Relaxed surfaces of SiTe (Pnma)

Miller indices refer to the conventional cell with roughly a = 11.5 Å, b = 4.0 Å, c = 4.6 Å. A slab's termination, or an adsorbate's site, needn't be the most stable one. Unless it was free, the lattice is the bulk crystal's, which may come from another functional.

A (110) slab (12 Si and 12 Te atoms), relaxed in r2SCAN+rVV10:
24
Lattice="4.6032 0 0 0 12.2748 0 0 0 24.8146" pbc="T T F"
Te 0.012 3.714 6.903
Te 2.213 0.68 7.954
Si 1.803 5.132 8.241
Si 4.077 10.982 8.232
Si 3.01 3.062 8.776
Te 2.557 9.06 9.093
Si 0.591 0.007 9.94
Te 0.131 5.958 10.31
Te 4.51 2.373 10.79
Si 4.297 8.555 10.988
Te 2.177 11.598 11.887
Si 1.967 5.209 12.077
Si 2.636 1.828 12.737
Te 2.426 7.714 12.928
Si 0.307 10.757 13.827
Te 0.093 4.664 14.025
Te 4.472 1.078 14.504
Si 4.013 7.029 14.875
Te 2.046 10.251 15.721
Si 1.593 3.975 16.039
Si 2.8 1.905 16.574
Si 0.526 8.329 16.583
Te 2.39 6.356 16.861
Te 4.591 3.323 17.911

A (100) slab (4 Si and 4 Te atoms), relaxed in r2SCAN+rVV10:
8
Lattice="4.0092 0 0 0 4.6032 0 0 0 22.7954" pbc="T T F"
Te 3.007 0.279 7.085
Si 1.002 2.088 7.163
Si 3.007 4.379 9.69
Te 1.002 2.573 9.75
Te 3.007 2.03 13.045
Si 1.002 0.224 13.106
Si 3.007 2.515 15.632
Te 1.002 4.324 15.711
